Relaxed point defects in BiAl2Te4 (P4/nnc)

Each is one defect in a periodic cell, named by the atoms that it adds and removes. Nearby atoms may have rearranged, and its site needn't be the most stable one. Unless it was free, the lattice is the bulk crystal's, which may come from another functional.

Al in place of one Te atom (Al17Bi8Te31, charge +1), loosely relaxed in r2SCAN+rVV10:
56
Lattice="8.3258 8.3258 0 -8.3258 8.3258 0 0 0 13.4782" pbc="T T T"
Al 2.137 6.407 0.165
Te -3.42 3.588 1.648
Te -4.544 7.339 1.598
Te 3.74 7.839 1.656
Te 7.569 8.828 1.666
Te -0.707 8.957 1.696
Te -3.518 11.857 1.718
Te 0.524 13.236 1.686
Bi -6.285 10.211 1.798
Bi 2.033 10.559 1.777
Al 1.2 4.366 2.688
Al -6.154 6.202 3.3
Al 2.073 6.717 3.251
Al 6.206 10.36 3.308
Al -2.099 10.417 3.386
Te 3.334 4.927 4.843
Te -0.659 3.582 4.86
Bi -6.211 10.157 4.918
Bi 2.057 10.53 4.96
Te 0.609 15.871 4.995
Te -4.711 4.875 5.061
Te 0.513 7.745 5.065
Te -3.405 8.856 5.067
Te 4.86 8.97 5.085
Te -0.772 11.956 5.061
Al -2.053 2.132 6.728
Al 1.985 6.26 6.716
Al -2.093 10.426 6.766
Al 2.085 14.537 6.75
Te -0.552 0.743 8.385
Te 0.667 4.765 8.445
Te 3.388 7.7 8.445
Te -4.915 7.757 8.425
Te -3.63 11.822 8.406
Te 4.795 11.815 8.413
Te 0.677 13.062 8.416
Bi 6.219 6.256 8.529
Te -0.602 9.067 8.477
Bi -2.106 6.286 8.553
Al -2.014 2.121 10.095
Al -2.157 10.426 10.111
Al 2.052 14.558 10.085
Al 2.022 6.231 10.184
Bi -2.186 6.213 11.717
Bi 6.243 6.254 11.702
Te 4.768 9.052 11.709
Te 3.409 12.988 11.704
Te -0.574 3.487 11.846
Te -7.619 7.705 11.798
Te -3.642 9.04 11.786
Te -0.65 11.781 11.791
Te 0.652 7.715 11.906
Te 3.358 4.774 11.956
Al 2.113 14.49 13.449
Al -2.145 10.406 13.475
Al 6.238 10.373 13.452

Al in place of one Te atom (Al17Bi8Te31, charge +3), relaxed in r2SCAN+rVV10:
56
Lattice="8.3258 8.3258 0 -8.3258 8.3258 0 0 0 13.4782" pbc="T T T"
Al 6.176 10.403 0.02
Te -3.425 3.706 1.649
Te -4.888 7.716 1.65
Te 3.825 7.783 1.647
Te 0.484 13.22 1.618
Te -0.686 8.922 1.656
Te 7.61 8.92 1.68
Bi 2.016 10.566 1.738
Te -3.503 11.909 1.656
Bi 1.958 2.245 1.936
Al 6.201 10.437 3.244
Al -2.143 10.38 3.288
Al 1.991 14.588 3.277
Al 1.209 4.779 3.489
Al 3.207 7.106 4.028
Te 0.711 7.33 4.812
Bi 1.877 10.641 4.898
Te -3.426 8.778 4.978
Te 4.767 9.077 5.022
Te -0.869 11.95 5.008
Te 3.464 13.158 4.971
Te 0.49 15.882 5.047
Te -0.766 3.453 5.067
Te 3.607 4.764 5.11
Bi -6.24 10.043 5.065
Al -2.154 10.345 6.708
Al 2.03 6.103 6.815
Al 2.012 14.505 6.758
Al 6.201 10.377 6.905
Te -0.609 8.951 8.309
Te 0.624 4.638 8.44
Te -4.934 7.718 8.384
Te 3.411 7.673 8.389
Te -3.633 11.684 8.435
Te 0.677 12.983 8.417
Bi -2.163 6.214 8.511
Te 7.664 8.941 8.459
Te 4.633 11.737 8.457
Bi -2.142 14.422 8.474
Al 1.985 6.201 10.054
Al -2.074 10.303 10.06
Al 6.175 10.376 10.097
Al 2.023 14.545 10.072
Bi -2.026 14.405 11.622
Bi -2.177 6.196 11.686
Te -7.681 7.728 11.725
Te 0.648 7.833 11.659
Te -0.583 11.706 11.736
Te -0.669 3.407 11.792
Te 3.373 4.777 11.817
Te 4.714 8.942 11.824
Te -3.611 9.006 11.761
Te 3.413 13.072 11.769
Al 2.735 7.021 12.911
Al 2.026 14.6 13.422
Al -2.131 10.388 13.452

Al in place of one Te atom (Al17Bi8Te31, charge -1), relaxed in r2SCAN+rVV10:
56
Lattice="8.3258 8.3258 0 -8.3258 8.3258 0 0 0 13.4782" pbc="T T T"
Al -6.148 6.17 0.006
Al -2.144 10.438 0.017
Al 6.274 10.364 0.013
Te -4.479 7.332 1.617
Te -3.402 3.544 1.686
Al 0.996 4.653 1.723
Te 3.437 7.585 1.695
Te 7.568 8.8 1.697
Te -0.722 8.963 1.699
Te -3.548 11.917 1.688
Te 0.606 13.208 1.692
Bi 2.084 10.384 1.815
Bi 1.947 2.04 1.85
Al -6.122 6.234 3.303
Al 6.245 10.344 3.359
Al -2.127 10.458 3.356
Al 1.925 6.229 3.462
Bi 2.095 2.14 4.971
Te -0.717 3.579 4.993
Te -3.467 8.942 5.027
Bi 2.067 10.427 4.985
Te -0.734 11.945 5.027
Te 0.679 15.94 4.989
Te -4.723 4.847 5.067
Te 3.59 4.927 5.115
Te 4.857 8.908 5.064
Te 0.525 7.675 5.156
Al -2.066 2.098 6.714
Al -6.234 6.235 6.723
Al -2.108 10.447 6.713
Al 2.074 6.282 6.765
Te -0.566 0.716 8.403
Te 0.707 4.773 8.441
Te -4.875 7.736 8.423
Te 3.454 7.802 8.426
Te -0.623 9.076 8.412
Te -3.587 11.802 8.431
Te 4.805 11.791 8.437
Te 0.701 13.086 8.419
Bi -2.077 6.264 8.502
Bi 6.232 6.26 8.507
Al -2.021 2.092 10.122
Al 2.076 6.306 10.086
Al -2.109 10.42 10.116
Al 2.091 14.558 10.106
Te 3.475 4.833 11.723
Bi -2.089 6.253 11.667
Bi 6.238 6.272 11.674
Te 0.658 7.828 11.696
Te 3.462 13.002 11.719
Te -0.542 3.464 11.838
Te -7.548 7.712 11.824
Te -3.593 9.033 11.791
Te 4.771 9.05 11.774
Te -0.633 11.798 11.807
Al 1.886 6.226 13.404

Al in place of one Te atom (Al17Bi8Te31, charge -3), loosely relaxed in r2SCAN+rVV10:
56
Lattice="8.3258 8.3258 0 -8.3258 8.3258 0 0 0 13.4782" pbc="T T T"
Al -1.948 2.076 0.048
Al -6.156 6.206 0.029
Al -2.086 10.424 0.045
Al 1.781 5.942 0.173
Te -4.633 7.534 1.628
Te -3.308 3.612 1.689
Al 0.03 4.797 1.69
Te 3.41 7.512 1.682
Te 7.663 8.833 1.702
Te -0.731 8.894 1.692
Te -3.374 12.028 1.664
Te 0.657 13.179 1.7
Bi 1.803 2.633 1.773
Bi 2.218 10.354 1.793
Al 1.703 6.046 3.187
Al -1.972 2.074 3.337
Al -6.142 6.279 3.307
Al -2.076 10.459 3.307
Bi 2.091 2.234 4.921
Bi 2.127 10.391 4.939
Te -4.692 4.9 5.049
Te 3.502 4.948 5
Te 4.919 8.919 5.016
Te -3.487 8.995 4.985
Te -0.687 11.912 5.033
Te 0.667 15.948 5.019
Te -0.728 3.624 5.066
Te 0.58 7.703 5.09
Al -2.064 2.088 6.727
Al -6.213 6.248 6.712
Al 2.07 6.301 6.714
Al -2.08 10.417 6.693
Te -0.573 0.675 8.4
Te 0.743 4.77 8.426
Te -4.847 7.718 8.44
Te 3.475 7.743 8.446
Te -0.613 9.034 8.415
Te -3.566 11.771 8.422
Te 0.743 13.075 8.416
Te 4.786 11.759 8.458
Bi -2.081 14.54 8.514
Bi -2.045 6.229 8.573
Al -2.028 2.045 10.119
Al -6.205 6.212 10.126
Al 2.111 6.244 10.139
Al -2.089 10.383 10.121
Bi -2.107 14.534 11.7
Te -0.504 3.427 11.767
Te 3.474 4.752 11.782
Bi -1.96 6.229 11.782
Te -7.571 7.685 11.797
Te 0.729 7.726 11.784
Te -3.537 9.002 11.818
Te 4.821 9.039 11.844
Te -0.587 11.76 11.78
Te 3.485 13.026 11.774

Al in place of one Te atom (Al17Bi8Te31, charge +2, atomic moments summing to 0.5 μB), relaxed in r2SCAN+rVV10:
56
Lattice="8.3258 8.3258 0 -8.3258 8.3258 0 0 0 13.4782" pbc="T T T"
Al -2.118 10.404 0.004
Al 6.229 10.406 0.061
Te -3.428 3.645 1.686
Te -4.665 7.461 1.651
Te -0.687 8.921 1.676
Te 7.569 8.871 1.729
Te -3.516 11.879 1.692
Te 0.522 13.212 1.668
Te 3.664 7.728 1.786
Bi -6.245 10.253 1.795
Bi 2.038 10.52 1.82
Al 1.063 4.238 3.113
Al -2.084 10.416 3.336
Al 2.086 14.52 3.336
Al 2.025 6.556 3.391
Al 6.178 10.403 3.352
Te -0.775 3.602 5.014
Te -4.736 4.875 5.047
Te 3.406 4.874 4.99
Te -3.404 8.828 5.008
Bi -6.148 10.114 4.992
Bi 2.038 10.521 4.991
Te -0.782 11.943 5.042
Te 0.563 15.872 5.035
Te 0.508 7.729 5.119
Te 4.828 8.944 5.063
Al -2.125 10.411 6.728
Al 1.995 6.252 6.752
Al 6.198 10.335 6.798
Al 2.073 14.527 6.759
Te -0.608 0.672 8.444
Te 0.646 4.734 8.432
Te 3.446 7.716 8.394
Te -4.918 7.762 8.411
Te -0.635 9.037 8.407
Te -3.65 11.763 8.405
Te 4.725 11.774 8.421
Te 0.705 13.027 8.431
Bi -2.124 6.271 8.527
Bi -2.104 14.49 8.472
Al -2.095 2.096 10.08
Al 2.006 6.27 10.054
Al -2.147 10.39 10.089
Al 2.058 14.572 10.084
Bi -2.005 14.455 11.63
Bi -2.165 6.219 11.699
Te 0.665 7.887 11.674
Te 3.452 13.037 11.727
Te -0.638 3.435 11.82
Te 3.407 4.87 11.831
Te -7.614 7.724 11.794
Te -3.624 9.038 11.799
Te 4.762 8.989 11.839
Te -0.605 11.746 11.761
Al 2.807 7.157 12.894
Al 2.082 14.509 13.444

Al in place of one Te atom (Al17Bi8Te31, charge +4, atomic moments summing to 0.4 μB), loosely relaxed in r2SCAN+rVV10:
56
Lattice="8.3258 8.3258 0 -8.3258 8.3258 0 0 0 13.4782" pbc="T T T"
Te -3.432 3.731 1.624
Te -4.914 7.78 1.645
Te 3.812 7.792 1.632
Te -0.67 8.918 1.643
Te 0.477 13.239 1.6
Te 7.599 8.909 1.663
Bi 2.007 10.587 1.711
Te -3.508 11.884 1.651
Bi 1.971 2.165 1.959
Al 6.167 10.432 3.197
Al -2.132 10.371 3.274
Al 1.971 14.591 3.271
Al 1.177 4.74 3.85
Al 3.183 7.14 4.005
Te 0.669 7.281 4.816
Bi 1.878 10.701 4.872
Te -0.862 3.488 5.044
Te -4.849 4.862 4.963
Te -3.415 8.76 4.977
Te 4.765 9.082 4.998
Te -0.888 11.967 4.996
Te 3.607 4.773 5.084
Bi -6.2 9.965 5.099
Te 0.474 15.858 5.056
Al -2.139 10.344 6.713
Al 2.031 6.102 6.849
Al 2.01 14.494 6.781
Al 6.174 10.313 6.93
Te -0.595 8.949 8.306
Te 0.629 4.623 8.443
Te -4.924 7.713 8.385
Te 3.425 7.673 8.383
Te -3.632 11.686 8.421
Te 0.689 12.961 8.429
Bi -2.15 6.221 8.492
Te 7.706 8.939 8.455
Te 4.644 11.733 8.453
Bi -2.117 14.409 8.478
Al 1.99 6.196 10.054
Al -2.071 10.303 10.054
Al 6.203 10.383 10.097
Al 2.029 14.545 10.077
Te 0.659 7.847 11.644
Bi -2.024 14.4 11.632
Bi -2.156 6.208 11.669
Te -7.692 7.751 11.701
Te -3.617 9.003 11.744
Te -0.578 11.702 11.737
Te -0.633 3.419 11.786
Te 3.381 4.78 11.818
Te 4.723 8.962 11.819
Te 3.426 13.09 11.785
Al 2.747 7.034 12.886
Al -2.133 10.374 13.436
Al 1.999 14.621 13.39
Al 6.189 10.431 13.475

Al in place of one Te atom (Al17Bi8Te31, charge -2, atomic moments summing to 0.4 μB), relaxed in r2SCAN+rVV10:
56
Lattice="8.3258 8.3258 0 -8.3258 8.3258 0 0 0 13.4782" pbc="T T T"
Al -1.988 2.069 0.034
Al -6.153 6.188 0.01
Al -2.104 10.43 0.032
Al 1.795 6.089 0.055
Te -4.526 7.395 1.615
Te -3.353 3.577 1.692
Al 0.448 4.676 1.719
Te 3.394 7.544 1.691
Te 7.635 8.825 1.701
Te -0.702 8.93 1.693
Te -3.456 11.958 1.684
Te 0.627 13.198 1.692
Bi 1.909 2.306 1.829
Bi 2.154 10.368 1.807
Al 1.784 6.127 3.323
Al -6.128 6.256 3.299
Al -2.088 10.45 3.334
Al -2.016 2.05 3.351
Bi 2.103 2.186 4.955
Te -0.717 3.603 5.037
Te 3.541 4.944 5.04
Te 4.897 8.905 5.033
Te -3.469 8.962 5.008
Bi 2.105 10.4 4.964
Te -0.695 11.921 5.03
Te 0.682 15.951 4.998
Te -4.712 4.87 5.055
Te 0.552 7.697 5.133
Al -2.065 2.091 6.718
Al -6.223 6.243 6.714
Al 2.078 6.293 6.737
Al -2.09 10.435 6.706
Te -0.571 0.698 8.403
Te 0.731 4.772 8.431
Te -4.858 7.728 8.43
Te 3.464 7.778 8.44
Te -0.618 9.057 8.418
Te -3.574 11.792 8.426
Te 4.795 11.779 8.44
Te 0.715 13.089 8.416
Bi -2.06 6.249 8.53
Bi 6.234 6.249 8.517
Al -2.028 2.075 10.118
Al -6.224 6.228 10.112
Al 2.094 6.276 10.118
Al -2.098 10.408 10.12
Bi 6.219 6.248 11.692
Bi -2.036 6.251 11.7
Te 0.684 7.781 11.731
Te 3.47 13.014 11.736
Te -0.524 3.455 11.794
Te 3.463 4.802 11.775
Te -7.568 7.702 11.808
Te -3.57 9.028 11.807
Te 4.801 9.05 11.818
Te -0.612 11.789 11.792

Te in place of one Bi atom (Al16Bi7Te33, charge -1), relaxed in r2SCAN+rVV10:
56
Lattice="8.3258 8.3258 0 -8.3258 8.3258 0 0 0 13.4782" pbc="T T T"
Al -1.977 2.074 0.032
Al -6.102 6.154 0.019
Al 1.943 6.332 0.007
Al -2.169 10.439 0.031
Te 0.195 5.276 1.583
Te -4.372 7.223 1.601
Te -0.564 0.613 1.739
Te -3.435 3.481 1.695
Te 3.534 7.609 1.684
Te -0.72 9.019 1.699
Te -3.575 11.9 1.73
Te 0.62 13.215 1.698
Bi 2.077 10.417 1.803
Te 2.077 2.103 1.981
Al -6.057 6.221 3.282
Al 1.881 6.281 3.268
Al 6.275 10.37 3.377
Al -2.113 10.451 3.377
Bi -6.241 10.406 4.881
Te -0.716 3.585 5.036
Te 3.46 4.914 4.953
Te -3.441 8.896 5.034
Bi 2.085 10.406 4.964
Te 0.698 15.891 4.981
Te -4.705 4.818 5.076
Te 0.544 7.664 5.086
Te 4.888 8.885 5.05
Te -0.724 11.929 5.055
Al -2.062 2.079 6.722
Al 2.057 6.264 6.723
Al -2.106 10.418 6.719
Al 2.112 14.531 6.729
Te -0.569 0.691 8.411
Te 0.715 4.764 8.428
Te -4.873 7.723 8.431
Te 3.465 7.738 8.416
Te -0.627 9.049 8.417
Te -3.601 11.789 8.42
Te 4.787 11.763 8.434
Te 0.715 13.066 8.43
Bi -2.087 6.244 8.536
Bi -2.077 14.561 8.529
Al -2.032 2.078 10.117
Al 2.077 6.272 10.107
Al -2.125 10.396 10.114
Al 2.1 14.541 10.118
Bi -2.062 6.246 11.713
Te 0.7 7.839 11.697
Te 3.487 12.988 11.716
Bi -2.077 14.564 11.701
Te -0.532 3.455 11.785
Te 3.399 4.808 11.837
Te -7.557 7.675 11.842
Te -3.609 9.028 11.802
Te 4.826 9.036 11.825
Te -0.647 11.778 11.804

Te in place of one Bi atom (Al16Bi7Te33, charge -3), relaxed in r2SCAN+rVV10:
56
Lattice="8.3258 8.3258 0 -8.3258 8.3258 0 0 0 13.4782" pbc="T T T"
Al -1.999 10.525 0.019
Al -6.108 6.272 0.068
Al 6.313 10.247 0.087
Te -0.278 5.579 1.169
Te -3.254 12.145 1.551
Te 3.424 7.405 1.716
Te -4.704 7.717 1.67
Te 7.508 8.605 1.69
Te 0.734 13.161 1.708
Te -3.341 3.477 1.752
Te -0.66 9.091 1.75
Bi 2.178 10.351 1.809
Te 1.398 3.374 2.429
Al 1.954 5.798 3.274
Al -6.103 6.309 3.319
Al -2.094 10.656 3.289
Al -1.916 1.937 3.364
Te 0.581 7.413 4.948
Te -3.441 9.025 4.926
Bi 2.087 10.29 4.945
Te -7.602 7.668 5.03
Te 4.843 8.824 5.023
Te -4.766 4.783 5.058
Te -0.673 11.965 5.088
Bi 2.194 2.228 5.175
Te -0.798 3.442 5.226
Te 3.749 4.937 5.17
Al 2.103 6.21 6.718
Al -2.107 10.438 6.677
Al 2.088 14.542 6.716
Al 6.093 10.304 6.804
Te -0.622 8.984 8.293
Te 0.724 4.729 8.432
Bi -2.098 6.162 8.435
Te -4.853 7.693 8.425
Te 3.465 7.724 8.418
Te 7.643 8.922 8.444
Te 0.734 13.06 8.433
Te -3.59 11.686 8.487
Te 4.674 11.705 8.519
Bi -2.124 14.483 8.555
Al 2.073 6.259 10.082
Al -2.013 10.319 10.088
Al 2.128 14.521 10.132
Al 6.191 10.304 10.151
Te 0.754 7.947 11.571
Bi -1.914 6.205 11.698
Te -0.51 11.767 11.698
Bi -2.115 14.481 11.745
Te -0.593 3.312 11.774
Te 3.312 4.77 11.837
Te -7.609 7.635 11.804
Te -3.436 8.99 11.84
Te 3.557 13.092 11.822
Te 4.731 8.954 11.86
Al 1.825 6.376 13.406

Te in place of one Bi atom (Al16Bi7Te33, charge -2, atomic moments summing to 0.6 μB), relaxed in r2SCAN+rVV10:
56
Lattice="8.3258 8.3258 0 -8.3258 8.3258 0 0 0 13.4782" pbc="T T T"
Al -6.148 6.253 0.05
Al -2.041 10.462 0.01
Al 6.278 10.288 0.058
Te -0.218 5.5 1.37
Te -4.727 7.695 1.644
Te -3.234 12.081 1.627
Te -3.433 3.466 1.733
Te 3.471 7.453 1.692
Te 7.591 8.75 1.664
Te -0.694 9 1.724
Te 0.689 13.164 1.711
Bi 2.126 10.352 1.81
Te 1.695 3.419 2.268
Al 2.063 5.87 3.296
Al -6.129 6.309 3.309
Al 6.318 10.25 3.341
Al -2.079 10.537 3.335
Bi 2.077 10.305 4.946
Te -4.789 4.797 5.044
Te 0.616 7.426 4.961
Te -7.607 7.697 5.019
Te 4.859 8.837 5.044
Te -3.454 8.974 4.984
Bi 2.191 2.247 5.116
Te -0.772 3.502 5.094
Te -0.67 11.917 5.081
Te 3.782 4.941 5.207
Al -2.095 10.418 6.71
Al 6.18 10.353 6.747
Al 2.077 14.557 6.713
Al 2.113 6.221 6.75
Te -0.6 8.98 8.334
Te 0.727 4.715 8.427
Te -4.857 7.691 8.435
Te 7.681 8.958 8.419
Te 0.706 13.071 8.419
Bi -2.091 6.175 8.479
Te 3.443 7.735 8.46
Te -3.574 11.703 8.496
Te 4.711 11.725 8.458
Bi -2.133 14.509 8.552
Al 2.06 6.23 10.112
Al -2.024 10.32 10.108
Al 6.202 10.323 10.119
Al 2.096 14.523 10.12
Te 0.695 7.864 11.641
Bi -2.011 6.189 11.685
Te -0.537 11.755 11.737
Bi -2.104 14.509 11.729
Te -0.616 3.356 11.765
Te -7.63 7.653 11.792
Te -3.505 8.997 11.821
Te 4.732 8.968 11.83
Te 3.496 13.058 11.8
Te 3.31 4.747 11.868
Al 1.846 6.329 13.455

Te in place of one Al atom (Al15Bi8Te33, charge +3), relaxed in r2SCAN+rVV10:
56
Lattice="8.3258 8.3258 0 -8.3258 8.3258 0 0 0 13.4782" pbc="T T T"
Al -2.098 10.424 0.037
Te 7.616 8.853 1.628
Te -3.443 3.587 1.655
Te -4.711 7.629 1.709
Te -0.713 8.954 1.745
Te -3.494 11.933 1.694
Te 0.574 13.24 1.689
Bi -6.219 10.306 1.832
Bi 2.004 10.538 1.779
Te 3.54 7.634 1.88
Te 0.406 4.814 1.985
Al 6.25 10.362 3.27
Al -6.233 6.271 3.384
Al -2.091 10.466 3.407
Al 2.02 6.234 3.558
Te -0.673 3.559 4.896
Te 4.836 8.871 4.925
Bi 2.065 10.481 4.933
Te -4.732 4.884 5.037
Bi -6.212 10.352 5.004
Te 0.586 15.95 5.049
Te 3.598 4.857 5.101
Te 0.53 7.662 5.136
Te -3.391 8.936 5.136
Te -0.721 11.984 5.096
Al 2.08 6.25 6.737
Al 6.172 10.43 6.653
Al 2.078 14.566 6.738
Al -1.999 10.452 6.795
Te -0.605 0.733 8.305
Te 3.484 7.803 8.347
Te 0.683 4.719 8.364
Te -4.881 7.751 8.432
Te 4.712 11.76 8.385
Te 0.708 13.057 8.433
Bi -2.147 6.218 8.485
Te -0.573 8.983 8.55
Te -3.6 11.78 8.567
Bi -2.03 14.585 8.58
Al 2.079 6.281 9.908
Al -6.225 6.223 10.089
Al 6.253 10.392 10.063
Al -2.096 10.36 10.208
Te 3.586 4.669 11.392
Te 0.739 7.802 11.633
Bi -2.178 6.182 11.659
Bi -1.94 14.618 11.731
Te -0.573 3.464 11.754
Te -7.565 7.771 11.752
Te 4.784 9.007 11.763
Te -0.556 11.75 11.822
Te 3.461 13.043 11.786
Te -3.606 9.014 11.86
Al -2.068 2.086 13.447
Te 2.083 6.091 13.465
Al -6.213 6.26 13.472

Te in place of one Al atom (Al15Bi8Te33, charge -1), loosely relaxed in r2SCAN+rVV10:
56
Lattice="8.3258 8.3258 0 -8.3258 8.3258 0 0 0 13.4782" pbc="T T T"
Al 6.257 10.39 0.012
Te 1.544 6.624 0.236
Te -3.534 11.986 1.611
Te -3.439 3.554 1.714
Te -4.699 7.6 1.667
Te 7.594 8.881 1.73
Te -0.749 9.013 1.734
Te 0.632 13.211 1.67
Bi 2.027 2.087 1.835
Te 3.668 7.65 1.895
Bi 2.104 10.401 1.861
Te 0.429 4.689 2.096
Al -6.199 6.255 3.346
Al -2.147 10.548 3.312
Al 6.241 10.397 3.415
Al 2.082 6.219 3.466
Te -4.721 4.872 5.049
Te -3.46 8.947 4.953
Bi -6.23 10.383 4.99
Bi 2.055 10.452 5.012
Te -0.711 11.978 4.997
Te -0.734 3.531 5.133
Te 3.615 4.842 5.074
Te 0.592 7.629 5.098
Te 4.854 8.914 5.088
Te 0.626 15.931 5.06
Al -2.113 10.459 6.631
Al -6.217 6.221 6.75
Al 2.101 6.219 6.75
Al 6.247 10.354 6.814
Te -0.642 9.062 8.304
Te 0.732 4.688 8.389
Te -4.843 7.73 8.412
Te 3.521 7.699 8.39
Te -3.582 11.769 8.357
Te 0.77 13.044 8.442
Bi -2.053 14.508 8.422
Te -0.58 0.662 8.479
Bi -2.057 6.22 8.459
Te 4.777 11.757 8.494
Al 2.2 6.125 10.059
Al -6.224 6.264 10.127
Al -2.099 10.418 10.052
Al 6.272 10.372 10.177
Te 0.704 7.903 11.281
Te 3.595 4.553 11.545
Bi -2.019 6.311 11.607
Bi -2.211 14.426 11.594
Te -0.576 11.763 11.747
Te -0.549 3.453 11.832
Te -7.588 7.739 11.794
Te -3.551 9.031 11.763
Te 4.747 9.006 11.831
Te 3.516 13.099 11.78
Al -6.205 6.264 13.453
Al -2.104 10.455 13.469

Te in place of one Al atom (Al15Bi8Te33, charge -3), relaxed in r2SCAN+rVV10:
56
Lattice="8.3258 8.3258 0 -8.3258 8.3258 0 0 0 13.4782" pbc="T T T"
Te 2.256 7.581 0.034
Al -2.153 10.404 0.002
Al 2.077 14.474 0.006
Te -3.513 11.956 1.633
Te -3.434 3.519 1.69
Te -4.764 7.524 1.66
Te -0.819 8.914 1.691
Te 7.638 8.91 1.733
Te 0.696 12.993 1.677
Te 0.59 4.773 1.804
Bi 2.265 10.043 1.796
Bi 1.964 2.195 1.882
Te 4.146 7.462 2.231
Al 2.181 6.142 3.31
Al -2.168 10.446 3.297
Al 2.114 14.461 3.329
Al 6.248 10.401 3.425
Bi 2.007 2.016 5.04
Te 0.654 7.575 4.994
Te -3.521 8.917 4.973
Te -0.724 11.888 4.971
Te 0.563 15.824 5.009
Te -0.707 3.607 5.077
Te 3.526 4.732 5.121
Te -4.741 4.831 5.098
Bi 2.051 10.35 5.123
Te 4.92 8.996 5.223
Al -2.201 10.486 6.62
Al 2.06 6.205 6.735
Al 2.055 14.513 6.737
Al -1.993 2.152 6.834
Te -0.706 9.102 8.261
Te -0.49 0.692 8.438
Te 0.657 4.744 8.411
Te -4.937 7.716 8.43
Te 3.422 7.717 8.421
Te -3.631 11.813 8.387
Te 0.682 13.046 8.44
Bi 6.203 6.248 8.454
Bi -2.127 6.268 8.462
Te 4.828 11.793 8.533
Al -2.145 10.412 10.048
Al -1.879 2.123 10.148
Al 2.053 6.209 10.128
Al 2.037 14.541 10.146
Te 0.458 7.925 11.302
Te 3.44 4.656 11.646
Bi 6.029 6.135 11.62
Bi -2.078 6.299 11.615
Te -3.628 9.035 11.747
Te 4.881 9.085 11.712
Te -7.638 7.667 11.84
Te -0.666 11.765 11.757
Te 3.413 13 11.756
Te -0.471 3.53 11.855
Al -2.005 2.094 13.472

Te in place of one Al atom (Al15Bi8Te33, charge -5), loosely relaxed in r2SCAN+rVV10:
56
Lattice="8.3258 8.3258 0 -8.3258 8.3258 0 0 0 13.4782" pbc="T T T"
Al -2.043 10.396 0.045
Te 0.618 4.999 1.54
Bi 2.003 2.127 1.553
Te 7.548 8.825 1.645
Te 4.698 11.758 1.573
Te -4.841 7.682 1.714
Bi 1.916 10.172 1.675
Te -3.517 11.869 1.655
Te 0.616 13.188 1.677
Te 3.642 7.63 1.793
Te -0.901 8.891 1.918
Al 6.106 10.32 3.24
Al 2.051 6.23 3.359
Al 2.03 14.596 3.383
Al -2.227 10.504 3.494
Te -0.84 3.582 4.786
Te 3.7 4.848 4.857
Bi 1.991 2.265 5.012
Te -4.824 4.855 5.041
Te 4.857 8.951 5.085
Bi 2.059 10.333 5.078
Te -0.722 11.963 5.083
Te 0.584 15.968 5.097
Te 0.672 7.456 5.225
Te -3.526 9.028 5.218
Al -2.015 2.17 6.7
Al 2.253 5.914 6.839
Al -6.242 6.268 6.799
Al -2.055 10.523 6.839
Te 1.26 3.684 7.751
Te 3.559 7.629 8.283
Te -0.642 0.664 8.401
Te -3.427 3.573 8.415
Te -4.944 7.825 8.425
Te -0.441 9.208 8.424
Bi 6.162 6.271 8.538
Te 0.822 13.049 8.489
Bi -1.828 6.379 8.621
Te -3.509 11.807 8.588
Te 0.722 5.883 9.905
Al -2.064 2.084 10.098
Al -6.171 6.281 10.128
Al -1.943 10.449 10.168
Te 4.646 9.005 11.628
Bi 6.116 6.264 11.714
Bi -1.612 6.399 11.654
Te -4.762 4.851 11.808
Te -7.537 7.784 11.782
Te -3.454 9.037 11.801
Te -0.626 3.286 11.899
Te 3.516 4.829 11.87
Te -0.581 11.887 11.885
Te 0.993 8.498 12.298
Al -6.227 6.244 13.442
Al 2.179 6.458 13.366
Al 6.117 10.238 13.419

Te in place of one Al atom (Al15Bi8Te33, charge -2, atomic moments summing to 0.6 μB), relaxed in r2SCAN+rVV10:
56
Lattice="8.3258 8.3258 0 -8.3258 8.3258 0 0 0 13.4782" pbc="T T T"
Te 0.832 6.365 0.028
Al 6.272 10.356 0.011
Al -2.086 10.488 0.004
Te -3.546 12.008 1.605
Te -3.447 3.508 1.704
Te -4.661 7.592 1.706
Te 3.379 7.56 1.655
Te 0.642 13.24 1.65
Te 7.588 8.84 1.754
Te -0.764 9.04 1.767
Bi 2.086 10.325 1.83
Bi 2.009 2.058 1.871
Te 0.359 4.569 2.22
Al -6.192 6.237 3.347
Al -2.145 10.609 3.324
Al 2.033 6.186 3.405
Al 6.238 10.385 3.422
Te -4.728 4.832 5.045
Te 3.596 4.845 5.048
Te 4.815 8.867 5.032
Te -3.451 8.977 4.953
Bi -6.234 10.368 5.026
Bi 2.044 10.392 4.984
Te -0.708 12.016 5.017
Te 0.578 7.593 5.096
Te 0.645 15.905 5.082
Te -0.771 3.458 5.221
Al -2.134 10.5 6.637
Al 2.125 6.223 6.745
Al -6.184 6.201 6.765
Al 6.166 10.272 6.829
Te 3.591 7.709 8.342
Te -0.644 9.089 8.257
Bi -1.998 6.224 8.374
Te -4.802 7.732 8.391
Te -3.592 11.777 8.398
Bi -2.01 14.489 8.443
Te -0.592 0.633 8.475
Te 0.781 4.766 8.464
Te 4.79 11.761 8.507
Te 0.828 13.046 8.496
Al 2.233 6.287 10.114
Al -2.05 10.423 10.051
Al -6.13 6.28 10.155
Al 6.254 10.336 10.178
Te 0.85 8.184 11.249
Te 3.598 4.729 11.648
Bi -1.782 6.417 11.605
Bi -2.161 14.468 11.604
Te -0.543 3.375 11.805
Te -4.68 4.844 11.812
Te -7.502 7.773 11.798
Te -3.484 9.028 11.774
Te 4.737 8.982 11.837
Te -0.559 11.793 11.759
Al -6.148 6.274 13.463
